Relaxed structures from a DFT study of the reaction N-H* + ZrCl4 → N-ZrCl3* + HCl (first ligand exchange) on β-Si3N4(0001) with 6.0 NH2 and 6.0 NH per nm²

They can include metastable forms and reference structures, such as a clean host or a free molecule. Learned potentials proposed many of the starting structures, and made any amorphous part.

A slab (Cl4H45N69Si45Zr), relaxed in r2SCAN+rVV10 with the first 60 atoms held:
164
Lattice="13.1581 0 0 -6.5791 11.3953 0 0 0 25" pbc="T T F"
H 10.907 0.976 6
H 6.859 1.361 6
H 1.971 1.461 6
H 4.328 4.775 6
H 0.28 5.159 6
H 8.55 5.26 6
H -2.251 8.573 6
H 6.859 8.958 6
H 1.971 9.058 6
H 4.546 1.866 6.36
H -0.657 2.727 6.36
H 9.269 3.005 6.359
H -2.033 5.664 6.36
H 5.922 6.525 6.36
H 2.689 6.803 6.359
H 4.546 9.463 6.36
H -0.657 10.323 6.36
H -3.89 10.602 6.359
N 8.772 0 7.197
Si 10.487 0.212 7.197
Si 7.731 1.379 7.197
Si 1.52 2.207 7.197
N -0.203 2.392 7.197
N 4.609 2.426 7.197
N 8.752 2.779 7.197
N 2.193 3.798 7.197
Si 3.908 4.011 7.197
Si 1.152 5.177 7.197
Si 8.099 6.006 7.197
N -1.97 6.225 7.197
N 6.376 6.191 7.197
N 2.173 6.577 7.197
N -4.386 7.597 7.197
Si -2.672 7.809 7.197
Si 7.731 8.975 7.197
Si 1.52 9.804 7.197
N -0.203 9.989 7.197
N 4.609 10.023 7.197
N -4.406 10.375 7.197
N 4.386 0 8.649
N 10.985 1.02 8.649
N 1.97 1.372 8.649
N 6.783 1.406 8.649
Si 5.059 1.591 8.649
Si -1.152 2.42 8.649
Si 9.251 3.586 8.649
N -2.193 3.799 8.649
N 4.406 4.818 8.649
N 0.203 5.205 8.649
N 8.549 5.171 8.649
Si -1.52 5.389 8.649
Si 5.427 6.218 8.649
Si 2.672 7.384 8.649
N 4.386 7.597 8.649
N -2.173 8.617 8.649
N 1.97 8.969 8.649
N 6.782 9.003 8.649
Si 5.059 9.188 8.649
Si -1.152 10.017 8.649
Si -3.908 11.183 8.649
Si 10.488 0.198 10.084
Si 7.733 1.387 10.104
Si 1.51 2.206 10.103
N -0.218 2.392 10.094
N 4.615 2.411 10.093
N 8.768 2.784 10.099
N 2.193 3.796 10.125
Si 3.915 3.997 10.103
Si 1.162 5.188 10.101
Si 8.085 6.006 10.104
N -1.962 6.217 10.092
N 6.359 6.187 10.097
N 2.182 6.593 10.096
N 8.768 7.596 10.122
Si -2.67 7.801 10.102
Si 7.737 8.987 10.104
Si 1.501 9.801 10.104
N -0.222 9.988 10.096
N 4.621 10.013 10.1
N -4.402 10.39 10.095
N 2.193 11.392 10.129
N 10.98 1.02 11.54
Si -1.161 2.428 11.546
N 4.375 -0.001 11.645
N 1.931 1.371 11.562
N 6.791 1.402 11.552
Si 5.072 1.582 11.555
Si 9.253 3.604 11.554
N -2.185 3.811 11.637
N 4.402 4.8 11.555
N 0.219 5.214 11.556
N 8.541 5.177 11.56
Si -1.499 5.399 11.551
Si 5.413 6.198 11.559
Si 2.67 7.405 11.555
N -2.178 8.601 11.552
N 1.95 8.977 11.56
N 6.797 9.016 11.56
Si 5.084 9.183 11.561
Si -1.174 10.005 11.557
Si -3.923 11.195 11.563
N 4.389 7.601 11.657
Si 10.408 0.202 12.929
N 4.558 2.454 12.927
N 8.769 2.715 12.933
N 6.42 6.2 12.939
N -2 6.268 12.932
N 2.191 6.518 12.942
N -0.173 10.008 12.936
N 4.571 10.075 12.943
N -4.423 10.325 12.945
Si 7.693 1.385 13.039
Si 1.536 2.202 13.032
N -0.184 2.424 12.967
Si 3.891 4.02 13.027
Si 1.145 5.165 13.023
Si 8.114 6.017 13.019
Si -2.676 7.837 13.03
Si 7.72 8.953 13.034
Si 1.511 9.802 13.032
N 8.744 0.007 13.174
N 2.18 3.794 13.166
N -4.379 7.594 13.157
H 4.193 1.823 13.638
H -0.447 3.211 13.569
H 2.98 6.41 13.585
H 6.086 6.886 13.618
H -3.676 10.302 13.639
H -2.217 5.641 13.698
H 4.226 9.456 13.675
H -0.561 10.589 13.675
H 8.895 3.289 13.763
H 11.985 1.418 14.197
H 1.853 7.921 14.195
N 11.034 1.062 14.424
N 2.076 1.381 14.439
N 6.746 1.368 14.448
N 4.307 4.914 14.42
N 0.151 5.096 14.437
N -2.267 8.723 14.443
N 6.739 8.821 14.431
N 2.001 8.92 14.419
N 8.569 5.151 14.465
H 1.778 0.434 14.616
H 6.047 2.069 14.627
H 5.241 5.24 14.599
H 10.453 1.863 14.664
H -0.377 5.93 14.662
H -1.299 8.815 14.717
H 6.057 9.506 14.717
H 7.835 4.594 14.886
H 11.044 0.401 15.227
H 8.974 5.732 15.187
H 7.164 8.401 15.245
H 7.114 0.943 15.29
H 2.12 1.927 15.287
H 0.678 4.833 15.262
H 3.739 4.888 15.252
H -2.819 8.501 15.26
Zr 2.168 9.011 16.41
Cl 4.448 10.119 16.541
Cl 0.036 7.948 16.931
Cl 3.303 6.955 16.999
Cl 1.321 11.146 17.197

A slab (Cl4H45N69Si45Zr), relaxed in r2SCAN+rVV10 with the first 60 atoms held:
164
Lattice="13.1581 0 0 -6.5791 11.3953 0 0 0 25" pbc="T T F"
H 10.907 0.976 6
H 6.859 1.361 6
H 1.971 1.461 6
H 4.328 4.775 6
H 0.28 5.159 6
H 8.55 5.26 6
H -2.251 8.573 6
H 6.859 8.958 6
H 1.971 9.058 6
H 4.546 1.866 6.36
H -0.657 2.727 6.36
H 9.269 3.005 6.359
H -2.033 5.664 6.36
H 5.922 6.525 6.36
H 2.689 6.803 6.359
H 4.546 9.463 6.36
H -0.657 10.323 6.36
H -3.89 10.602 6.359
N 8.772 0 7.197
Si 10.487 0.212 7.197
Si 7.731 1.379 7.197
Si 1.52 2.207 7.197
N -0.203 2.392 7.197
N 4.609 2.426 7.197
N 8.752 2.779 7.197
N 2.193 3.798 7.197
Si 3.908 4.011 7.197
Si 1.152 5.177 7.197
Si 8.099 6.006 7.197
N -1.97 6.225 7.197
N 6.376 6.191 7.197
N 2.173 6.577 7.197
N -4.386 7.597 7.197
Si -2.672 7.809 7.197
Si 7.731 8.975 7.197
Si 1.52 9.804 7.197
N -0.203 9.989 7.197
N 4.609 10.023 7.197
N -4.406 10.375 7.197
N 4.386 0 8.649
N 10.985 1.02 8.649
N 1.97 1.372 8.649
N 6.783 1.406 8.649
Si 5.059 1.591 8.649
Si -1.152 2.42 8.649
Si 9.251 3.586 8.649
N -2.193 3.799 8.649
N 4.406 4.818 8.649
N 0.203 5.205 8.649
N 8.549 5.171 8.649
Si -1.52 5.389 8.649
Si 5.427 6.218 8.649
Si 2.672 7.384 8.649
N 4.386 7.597 8.649
N -2.173 8.617 8.649
N 1.97 8.969 8.649
N 6.782 9.003 8.649
Si 5.059 9.188 8.649
Si -1.152 10.017 8.649
Si -3.908 11.183 8.649
Si 10.497 0.199 10.104
Si 7.743 1.387 10.097
Si 1.503 2.212 10.103
N -0.222 2.39 10.097
N 4.617 2.42 10.087
N 8.757 2.792 10.096
N 2.19 3.801 10.123
Si 3.909 4.004 10.102
Si 1.156 5.188 10.104
Si 8.085 6.006 10.103
N -1.959 6.212 10.097
N 6.361 6.192 10.093
N 2.179 6.59 10.092
N -4.382 7.598 10.127
Si -2.665 7.793 10.101
Si 7.734 8.983 10.106
Si 1.516 9.803 10.101
N -0.214 10 10.098
N 4.615 10.006 10.099
N -4.394 10.385 10.099
N 2.196 11.39 10.12
N 6.792 1.393 11.546
Si 5.076 1.605 11.544
Si -1.204 10.029 11.506
N 4.379 0.019 11.63
N 10.981 1.001 11.558
N 1.954 1.389 11.559
Si -1.167 2.402 11.563
Si 9.244 3.605 11.56
N 10.963 3.795 11.649
N 4.41 4.797 11.553
N 0.215 5.222 11.558
N 8.532 5.177 11.554
Si -1.504 5.38 11.56
Si 5.417 6.199 11.558
Si 2.673 7.386 11.555
N 4.386 7.594 11.646
N -2.152 8.6 11.565
N 1.927 8.957 11.561
N 6.798 9.008 11.559
Si 5.079 9.18 11.563
Si -3.925 11.212 11.552
N -0.164 2.405 12.944
N 4.567 2.458 12.926
N 8.736 2.742 12.946
N -2.025 6.243 12.942
N 6.424 6.21 12.933
N 2.192 6.502 12.94
N 4.548 10.05 12.934
N -4.402 10.322 12.925
Si 10.471 0.233 13.033
Si 7.719 1.383 13.015
Si 1.529 2.216 13.029
Si 3.903 4.029 13.034
Si 1.136 5.145 13.031
Si 8.114 6.005 13.024
Si -2.697 7.806 13.022
Si 7.72 8.967 13.037
Si 1.594 9.802 13.034
N -0.203 10.052 12.995
N 8.753 0.002 13.13
N 2.2 3.796 13.164
N 8.766 7.602 13.151
H -0.381 10.945 13.51
H 4.226 1.821 13.64
H 9.482 2.694 13.642
H -0.504 3.065 13.645
H -2.466 5.607 13.608
H 2.972 6.413 13.595
H 6.056 6.84 13.644
H -0.708 9.362 13.641
H 4.327 9.442 13.718
H -4.043 10.733 13.777
H 1.806 7.884 14.165
N 10.854 1.126 14.441
N 6.683 1.211 14.376
N 4.348 4.891 14.432
N 0.13 5.061 14.419
N 8.696 5.206 14.431
N -2.001 8.589 14.407
N 1.905 8.881 14.424
N 2.046 1.374 14.459
H -0.576 5.777 14.506
N 6.779 8.922 14.456
H 11.818 1.347 14.633
H 6.038 1.959 14.585
H 8.387 4.267 14.633
H 5.303 5.126 14.64
H 6.095 9.612 14.717
H 1.426 0.651 14.801
H -2.511 9.318 14.887
H -1.553 8.012 15.11
H 7.145 0.876 15.218
H 2.253 2.003 15.225
H 3.743 4.96 15.237
H 10.367 0.825 15.28
H 0.648 4.995 15.289
H 8.736 5.767 15.27
H 7.15 8.46 15.272
Zr 2.104 8.924 16.432
Cl 2.341 6.489 16.705
Cl 1.971 11.345 16.822
Cl 4.493 9.131 16.857
Cl -0.16 8.718 17.295

A slab (Cl4H45N69Si45Zr), relaxed in r2SCAN+rVV10 with the first 60 atoms held:
164
Lattice="13.1581 0 0 -6.5791 11.3953 0 0 0 25" pbc="T T F"
H 10.907 0.976 6
H 6.859 1.361 6
H 1.971 1.461 6
H 4.328 4.775 6
H 0.28 5.159 6
H 8.55 5.26 6
H -2.251 8.573 6
H 6.859 8.958 6
H 1.971 9.058 6
H 4.546 1.866 6.36
H -0.657 2.727 6.36
H 9.269 3.005 6.359
H -2.033 5.664 6.36
H 5.922 6.525 6.36
H 2.689 6.803 6.359
H 4.546 9.463 6.36
H -0.657 10.323 6.36
H -3.89 10.602 6.359
N 8.772 0 7.197
Si 10.487 0.212 7.197
Si 7.731 1.379 7.197
Si 1.52 2.207 7.197
N -0.203 2.392 7.197
N 4.609 2.426 7.197
N 8.752 2.779 7.197
N 2.193 3.798 7.197
Si 3.908 4.011 7.197
Si 1.152 5.177 7.197
Si 8.099 6.006 7.197
N -1.97 6.225 7.197
N 6.376 6.191 7.197
N 2.173 6.577 7.197
N -4.386 7.597 7.197
Si -2.672 7.809 7.197
Si 7.731 8.975 7.197
Si 1.52 9.804 7.197
N -0.203 9.989 7.197
N 4.609 10.023 7.197
N -4.406 10.375 7.197
N 4.386 0 8.649
N 10.985 1.02 8.649
N 1.97 1.372 8.649
N 6.783 1.406 8.649
Si 5.059 1.591 8.649
Si -1.152 2.42 8.649
Si 9.251 3.586 8.649
N -2.193 3.799 8.649
N 4.406 4.818 8.649
N 0.203 5.205 8.649
N 8.549 5.171 8.649
Si -1.52 5.389 8.649
Si 5.427 6.218 8.649
Si 2.672 7.384 8.649
N 4.386 7.597 8.649
N -2.173 8.617 8.649
N 1.97 8.969 8.649
N 6.782 9.003 8.649
Si 5.059 9.188 8.649
Si -1.152 10.017 8.649
Si -3.908 11.183 8.649
Si 10.489 0.205 10.101
Si 7.738 1.392 10.102
Si 1.507 2.207 10.102
N -0.218 2.39 10.092
N 4.619 2.41 10.096
N 8.759 2.792 10.092
N 2.192 3.798 10.127
Si 3.913 3.996 10.1
Si 1.158 5.187 10.099
Si 8.087 6.007 10.101
N -1.963 6.213 10.092
N 6.361 6.192 10.094
N 2.179 6.592 10.094
N -4.385 7.598 10.128
Si -2.664 7.799 10.103
Si 7.739 8.986 10.103
Si 1.507 9.805 10.1
N -0.218 9.983 10.101
N 4.611 10.009 10.101
N -4.397 10.388 10.096
N 2.191 11.394 10.129
N 10.97 1.018 11.547
N 0.212 5.222 11.548
N 1.961 1.376 11.553
N 6.8 1.416 11.557
Si 5.081 1.585 11.56
Si -1.164 2.411 11.552
Si 9.248 3.603 11.553
N -2.192 3.802 11.643
N 4.405 4.803 11.551
N 8.529 5.174 11.552
Si -1.507 5.388 11.553
Si 5.416 6.202 11.552
Si 2.669 7.395 11.552
N -2.168 8.597 11.56
N 1.961 8.977 11.561
N 6.796 9.005 11.56
Si 5.078 9.184 11.559
Si -1.158 9.997 11.569
Si -3.906 11.199 11.556
N 4.386 7.594 11.655
N -2.184 11.39 11.659
N -0.151 2.42 12.926
N 4.569 2.458 12.935
N 8.753 2.734 12.934
N 6.421 6.207 12.934
N -2.022 6.252 12.933
N 2.174 6.514 12.942
N 4.578 10.074 12.933
N -4.411 10.329 12.938
Si 10.487 0.252 13.027
Si 7.721 1.379 13.029
Si 1.543 2.207 13.018
Si 3.898 4.023 13.017
Si 1.13 5.147 13.014
Si 8.116 5.998 13.02
Si -2.689 7.821 13.024
Si 7.734 8.959 13.018
Si 1.544 9.839 13.006
N -0.149 9.993 12.965
N 8.78 0.011 13.186
N 2.194 3.8 13.171
N 8.764 7.588 13.169
H 4.172 1.828 13.631
H 9.501 2.7 13.627
H -0.485 3.101 13.609
H -2.429 5.616 13.618
H 2.962 6.39 13.584
H 6.034 6.816 13.648
H -3.657 10.282 13.624
H -0.497 10.666 13.65
H 4.852 9.615 13.793
H 1.7 7.925 14.219
H 3.05 8.775 14.329
N 10.928 1.167 14.41
N 6.724 1.316 14.418
N 2.11 1.39 14.427
N 4.326 4.94 14.416
N 0.112 5.06 14.4
N 8.673 5.179 14.43
N -2.284 8.727 14.426
N 2.037 8.876 14.442
H 11.902 1.404 14.525
H -0.556 5.807 14.53
N 6.759 8.946 14.458
H 1.822 0.437 14.584
H 6.057 2.051 14.591
H 8.368 4.233 14.599
H 5.305 5.087 14.612
H -1.326 8.965 14.625
H 6.457 9.837 14.83
H 7.156 8.405 15.215
H 10.522 0.848 15.278
H 7.118 0.944 15.268
H 2.085 1.932 15.279
H 3.811 4.72 15.258
H 0.608 4.878 15.262
H 8.7 5.723 15.28
H -2.777 8.48 15.272
Cl 4.122 10.002 16.57
Cl -0.094 10.125 16.57
Cl 2.024 6.638 16.774
Zr 1.977 8.999 16.817
Cl 1.988 9.225 19.17

A slab (Cl4H45N69Si45Zr), relaxed in r2SCAN+rVV10 with the first 60 atoms held:
164
Lattice="13.1581 0 0 -6.5791 11.3953 0 0 0 25" pbc="T T F"
H 10.907 0.976 6
H 6.859 1.361 6
H 1.971 1.461 6
H 4.328 4.775 6
H 0.28 5.159 6
H 8.55 5.26 6
H -2.251 8.573 6
H 6.859 8.958 6
H 1.971 9.058 6
H 4.546 1.866 6.36
H -0.657 2.727 6.36
H 9.268 3.005 6.359
H -2.033 5.664 6.36
H 5.922 6.525 6.36
H 2.69 6.803 6.359
H 4.546 9.463 6.36
H -0.657 10.323 6.36
H -3.89 10.602 6.359
N 8.772 0 7.197
Si 10.487 0.212 7.197
Si 7.731 1.378 7.197
Si 1.52 2.207 7.197
N -0.203 2.392 7.197
N 4.609 2.426 7.197
N 8.752 2.779 7.197
N 2.193 3.798 7.197
Si 3.908 4.011 7.197
Si 1.152 5.177 7.197
Si 8.099 6.006 7.197
N -1.97 6.225 7.197
N 6.376 6.19 7.197
N 2.173 6.577 7.197
N -4.386 7.597 7.197
Si -2.672 7.809 7.197
Si 7.731 8.975 7.197
Si 1.52 9.804 7.197
N -0.203 9.989 7.197
N 4.609 10.023 7.197
N -4.406 10.375 7.197
N 4.386 0 8.649
N 10.985 1.02 8.649
N 1.97 1.372 8.649
N 6.782 1.406 8.649
Si 5.059 1.591 8.649
Si -1.152 2.42 8.649
Si 9.251 3.586 8.649
N -2.193 3.798 8.649
N 4.406 4.818 8.649
N 0.203 5.205 8.649
N 8.549 5.171 8.649
Si -1.52 5.39 8.649
Si 5.427 6.218 8.649
Si 2.672 7.384 8.649
N 4.386 7.597 8.649
N -2.173 8.617 8.649
N 1.97 8.969 8.649
N 6.782 9.003 8.649
Si 5.059 9.188 8.649
Si -1.152 10.017 8.649
Si -3.908 11.183 8.649
Si 10.489 0.205 10.101
Si 7.738 1.392 10.102
Si 1.506 2.207 10.102
N -0.218 2.39 10.092
N 4.619 2.41 10.097
N 8.759 2.792 10.093
N 2.192 3.798 10.128
Si 3.913 3.995 10.101
Si 1.158 5.187 10.1
Si 8.086 6.008 10.101
N -1.963 6.213 10.092
N 6.36 6.192 10.094
N 2.179 6.592 10.094
N -4.385 7.598 10.128
Si -2.665 7.799 10.103
Si 7.739 8.986 10.103
Si 1.506 9.805 10.1
N -0.219 9.983 10.102
N 4.611 10.009 10.102
N -4.397 10.388 10.096
N 2.191 11.394 10.128
N 10.97 1.018 11.547
N 0.212 5.222 11.548
N 1.961 1.377 11.553
N 6.8 1.416 11.557
Si 5.081 1.585 11.56
Si -1.164 2.411 11.552
Si 9.248 3.603 11.553
N -2.192 3.802 11.643
N 4.405 4.803 11.552
N 8.529 5.174 11.553
Si -1.507 5.388 11.553
Si 5.415 6.202 11.553
Si 2.669 7.394 11.553
N -2.168 8.597 11.561
N 1.961 8.977 11.561
N 6.796 9.005 11.56
Si 5.077 9.184 11.559
Si -1.159 9.997 11.569
Si -3.906 11.199 11.557
N 4.386 7.594 11.655
N -2.185 11.39 11.66
N -0.151 2.42 12.926
N 4.569 2.458 12.935
N 8.752 2.735 12.935
N 6.421 6.206 12.934
N -2.021 6.252 12.934
N 2.174 6.514 12.943
N 4.578 10.075 12.934
N -4.412 10.329 12.938
Si 10.487 0.252 13.027
Si 7.721 1.38 13.029
Si 1.543 2.207 13.018
Si 3.898 4.023 13.018
Si 1.13 5.147 13.014
Si 8.116 5.998 13.021
Si -2.689 7.821 13.024
Si 7.734 8.959 13.019
Si 1.543 9.839 13.006
N -0.149 9.993 12.966
N 8.779 0.011 13.187
N 2.194 3.8 13.171
N 8.764 7.588 13.17
H 4.174 1.828 13.632
H 9.498 2.703 13.628
H -0.487 3.099 13.61
H -2.425 5.616 13.62
H 2.961 6.391 13.585
H 6.033 6.814 13.65
H -3.659 10.284 13.625
H -0.498 10.664 13.651
H 4.85 9.615 13.794
H 1.695 7.927 14.222
H 3.048 8.77 14.329
N 10.928 1.168 14.41
N 6.724 1.317 14.419
N 2.109 1.39 14.427
N 4.326 4.939 14.417
N 0.113 5.06 14.401
N 8.673 5.181 14.431
N -2.285 8.727 14.427
N 2.036 8.876 14.443
H 11.902 1.402 14.527
H -0.551 5.809 14.536
N 6.759 8.945 14.459
H 1.82 0.438 14.587
H 6.059 2.053 14.593
H 8.365 4.236 14.606
H 5.304 5.086 14.614
H -1.327 8.964 14.629
H 6.455 9.835 14.83
H 7.156 8.404 15.216
H 10.52 0.849 15.277
H 7.118 0.943 15.269
H 2.087 1.934 15.279
H 3.809 4.72 15.258
H 0.609 4.872 15.261
H 8.705 5.728 15.279
H -2.781 8.482 15.272
Cl 4.122 10.001 16.571
Cl -0.094 10.126 16.571
Cl 2.021 6.639 16.776
Zr 1.977 9 16.818
Cl 1.987 9.226 19.172

A slab (H45N69Si45), relaxed in r2SCAN+rVV10 with the first 60 atoms held:
159
Lattice="13.1581 0 0 -6.5791 11.3953 0 0 0 25" pbc="T T F"
H 10.907 0.976 6
H 6.859 1.361 6
H 1.971 1.461 6
H 4.328 4.775 6
H 0.28 5.159 6
H 8.55 5.26 6
H -2.251 8.573 6
H 6.859 8.958 6
H 1.971 9.058 6
H 4.546 1.866 6.36
H -0.657 2.727 6.36
H 9.268 3.005 6.359
H -2.033 5.664 6.36
H 5.922 6.525 6.36
H 2.69 6.803 6.359
H 4.546 9.463 6.36
H -0.657 10.323 6.36
H -3.89 10.602 6.359
N 8.772 0 7.197
Si 10.487 0.212 7.197
Si 7.731 1.378 7.197
Si 1.52 2.207 7.197
N -0.203 2.392 7.197
N 4.609 2.426 7.197
N 8.752 2.779 7.197
N 2.193 3.798 7.197
Si 3.908 4.011 7.197
Si 1.152 5.177 7.197
Si 8.099 6.006 7.197
N -1.97 6.225 7.197
N 6.376 6.19 7.197
N 2.173 6.577 7.197
N -4.386 7.597 7.197
Si -2.672 7.809 7.197
Si 7.731 8.975 7.197
Si 1.52 9.804 7.197
N -0.203 9.989 7.197
N 4.609 10.023 7.197
N -4.406 10.375 7.197
N 4.386 0 8.649
N 10.985 1.02 8.649
N 1.97 1.372 8.649
N 6.782 1.406 8.649
Si 5.059 1.591 8.649
Si -1.152 2.42 8.649
Si 9.251 3.586 8.649
N -2.193 3.798 8.649
N 4.406 4.818 8.649
N 0.203 5.205 8.649
N 8.549 5.171 8.649
Si -1.52 5.39 8.649
Si 5.427 6.218 8.649
Si 2.672 7.384 8.649
N 4.386 7.597 8.649
N -2.173 8.617 8.649
N 1.97 8.969 8.649
N 6.782 9.003 8.649
Si 5.059 9.188 8.649
Si -1.152 10.017 8.649
Si -3.908 11.183 8.649
N 8.772 0 10.132
Si 10.493 0.2 10.102
Si 7.738 1.39 10.102
Si 1.506 2.208 10.102
N -0.219 2.392 10.095
N 4.617 2.413 10.095
N 8.76 2.792 10.095
N 2.193 3.799 10.132
Si 3.914 3.998 10.102
Si 1.159 5.189 10.102
Si 8.085 6.007 10.102
N -1.962 6.212 10.095
N 6.36 6.19 10.095
N 2.181 6.591 10.095
N -4.386 7.597 10.131
Si -2.665 7.797 10.102
Si 7.738 8.987 10.102
Si 1.506 9.805 10.102
N -0.219 9.988 10.095
N 4.617 10.01 10.095
N -4.399 10.389 10.095
N 4.386 0 11.65
N 10.99 1.003 11.556
N 1.953 1.377 11.556
N 6.795 1.419 11.556
Si 5.075 1.587 11.557
Si -1.163 2.408 11.557
Si 9.246 3.602 11.556
N -2.194 3.799 11.649
N 4.411 4.801 11.556
N 0.215 5.218 11.556
N 8.532 5.175 11.556
Si -1.504 5.385 11.556
Si 5.416 6.207 11.556
Si 2.667 7.4 11.557
N 4.386 7.597 11.65
N -2.169 8.6 11.556
N 1.953 8.974 11.556
N 6.795 9.016 11.556
Si 5.075 9.184 11.556
Si -1.163 10.005 11.556
Si -3.912 11.199 11.556
N -0.157 2.419 12.939
N 4.563 2.453 12.938
N 8.751 2.725 12.938
N 6.422 6.216 12.938
N -2.018 6.251 12.938
N 2.172 6.524 12.938
N -0.157 10.013 12.938
N 4.564 10.051 12.938
N -4.406 10.322 12.938
Si 10.477 0.228 13.019
Si 7.723 1.362 13.019
Si 1.537 2.209 13.019
Si 3.898 4.026 13.019
Si 1.144 5.161 13.019
Si 8.116 6.007 13.019
Si -2.682 7.824 13.019
Si 7.723 8.96 13.019
Si 1.538 9.805 13.019
N 8.772 0 13.184
N 2.193 3.799 13.184
N -4.387 7.597 13.184
H 4.145 1.82 13.62
H 9.505 2.686 13.622
H -0.497 3.096 13.621
H -2.437 5.617 13.618
H 2.926 6.486 13.623
H 6.079 6.889 13.622
H 4.156 9.417 13.624
H -3.65 10.279 13.62
H -0.5 10.685 13.623
N 10.914 1.129 14.429
N 6.723 1.291 14.428
N 2.1 1.377 14.427
N 4.338 4.926 14.428
N 0.142 5.091 14.426
N 8.679 5.177 14.427
N -2.243 8.726 14.428
N 6.723 8.89 14.429
N 2.098 8.976 14.43
H 1.785 0.427 14.562
H 11.893 1.331 14.57
H 6.057 2.037 14.568
H 8.36 4.23 14.572
H 5.319 5.124 14.566
H -0.527 5.836 14.557
H 1.776 8.03 14.576
H -1.262 8.923 14.569
H 6.065 9.642 14.573
H 10.472 0.814 15.281
H 7.215 1.066 15.282
H 2.038 1.913 15.281
H 3.903 4.603 15.281
H 0.634 4.878 15.283
H 8.636 5.718 15.279
H -2.684 8.411 15.28
H 7.219 8.663 15.28
H 2.048 9.52 15.279

A slab (Cl3H44N69Si45Zr), relaxed in r2SCAN+rVV10 with the first 60 atoms held:
162
Lattice="13.1581 0 0 -6.5791 11.3953 0 0 0 25" pbc="T T F"
H 10.907 0.976 6
H 6.859 1.361 6
H 1.971 1.461 6
H 4.328 4.775 6
H 0.28 5.159 6
H 8.55 5.26 6
H -2.251 8.573 6
H 6.859 8.958 6
H 1.971 9.058 6
H 4.546 1.866 6.36
H -0.657 2.727 6.36
H 9.268 3.005 6.359
H -2.033 5.664 6.36
H 5.922 6.525 6.36
H 2.69 6.803 6.359
H 4.546 9.463 6.36
H -0.657 10.323 6.36
H -3.89 10.602 6.359
N 8.772 0 7.197
Si 10.487 0.212 7.197
Si 7.731 1.378 7.197
Si 1.52 2.207 7.197
N -0.203 2.392 7.197
N 4.609 2.426 7.197
N 8.752 2.779 7.197
N 2.193 3.798 7.197
Si 3.908 4.011 7.197
Si 1.152 5.177 7.197
Si 8.099 6.006 7.197
N -1.97 6.225 7.197
N 6.376 6.19 7.197
N 2.173 6.577 7.197
N -4.386 7.597 7.197
Si -2.672 7.809 7.197
Si 7.731 8.975 7.197
Si 1.52 9.804 7.197
N -0.203 9.989 7.197
N 4.609 10.023 7.197
N -4.406 10.375 7.197
N 4.386 0 8.649
N 10.985 1.02 8.649
N 1.97 1.372 8.649
N 6.782 1.406 8.649
Si 5.059 1.591 8.649
Si -1.152 2.42 8.649
Si 9.251 3.586 8.649
N -2.193 3.798 8.649
N 4.406 4.818 8.649
N 0.203 5.205 8.649
N 8.549 5.171 8.649
Si -1.52 5.39 8.649
Si 5.427 6.218 8.649
Si 2.672 7.384 8.649
N 4.386 7.597 8.649
N -2.173 8.617 8.649
N 1.97 8.969 8.649
N 6.782 9.003 8.649
Si 5.059 9.188 8.649
Si -1.152 10.017 8.649
Si -3.908 11.183 8.649
N 8.772 0.003 10.113
Si 10.493 0.202 10.1
Si 7.737 1.389 10.095
Si 1.503 2.21 10.103
N -0.223 2.402 10.095
N 4.614 2.413 10.094
N 8.753 2.795 10.102
N 2.191 3.798 10.124
Si 3.91 3.999 10.101
Si 1.155 5.184 10.104
Si 8.088 6.005 10.104
N -1.96 6.215 10.101
N 6.363 6.186 10.095
N 2.187 6.579 10.091
N -4.381 7.595 10.124
Si -2.662 7.803 10.101
Si 7.741 8.982 10.1
Si 1.506 9.81 10.08
N -0.219 9.993 10.108
N 4.621 10.011 10.097
N -4.4 10.389 10.098
N 10.987 1.01 11.548
N 6.781 1.395 11.544
Si 2.683 7.384 11.546
N 2.007 8.97 11.503
Si 5.085 9.175 11.55
N 1.949 1.387 11.559
Si 5.062 1.584 11.554
Si -1.174 2.42 11.554
Si 9.229 3.599 11.574
N 4.414 4.793 11.557
N 0.214 5.219 11.56
N 8.528 5.177 11.562
Si -1.505 5.396 11.571
Si 5.425 6.194 11.56
N -2.181 8.623 11.553
N 6.801 8.998 11.553
Si -1.146 10.014 11.599
Si -3.916 11.208 11.555
N 4.382 0.001 11.655
N 10.949 3.809 11.668
N 4.399 7.587 11.653
N -0.181 2.414 12.937
N 6.422 6.197 12.946
N 2.164 6.545 12.943
Si 1.556 9.816 12.917
N 4.601 10.061 12.93
N -4.429 10.335 12.933
Si 10.499 0.232 13.016
Si 7.719 1.319 12.989
Si 1.51 2.224 13.022
N 4.555 2.439 12.951
N 8.702 2.721 12.959
Si 3.894 4.022 13.023
Si 1.14 5.17 13.031
Si 8.117 6.003 13.029
N -1.989 6.29 12.955
Si -2.702 7.837 12.989
Si 7.716 8.964 13.024
N -0.142 9.963 12.983
N 2.219 11.385 13.091
N 2.191 3.804 13.156
N 8.76 7.6 13.154
H 4.086 1.802 13.597
H 9.458 2.675 13.644
H -0.531 3.064 13.64
H 2.921 6.484 13.626
H -2.36 5.658 13.664
H 6.05 6.827 13.652
H 4.427 9.447 13.715
H -3.914 10.628 13.755
N 6.715 1.118 14.418
N 2.014 1.426 14.448
H 5.894 1.717 14.414
N 4.32 4.928 14.429
N 0.166 5.079 14.448
N 8.699 5.202 14.437
N 10.857 1.099 14.453
H 1.673 8.072 14.541
N -2.204 8.679 14.469
N 6.758 8.917 14.461
N 1.795 9.075 14.468
H 8.389 4.263 14.631
H 5.302 5.075 14.613
H 11.809 1.336 14.686
H -0.376 5.888 14.716
H 6.226 9.738 14.711
H 1.608 0.561 14.761
H -2.992 9.147 14.908
H 2.466 9.417 15.142
Zr -0.345 10.116 15.079
H 2.333 1.975 15.231
H -1.924 7.968 15.151
H 10.314 0.843 15.269
H 7.239 1.304 15.274
H 3.837 4.649 15.272
H 0.666 4.736 15.258
H 8.745 5.758 15.279
H 7.229 8.542 15.273
Cl -2.26 11.277 16.088
Cl -0.233 8.089 16.579
Cl 1.301 11.062 16.767
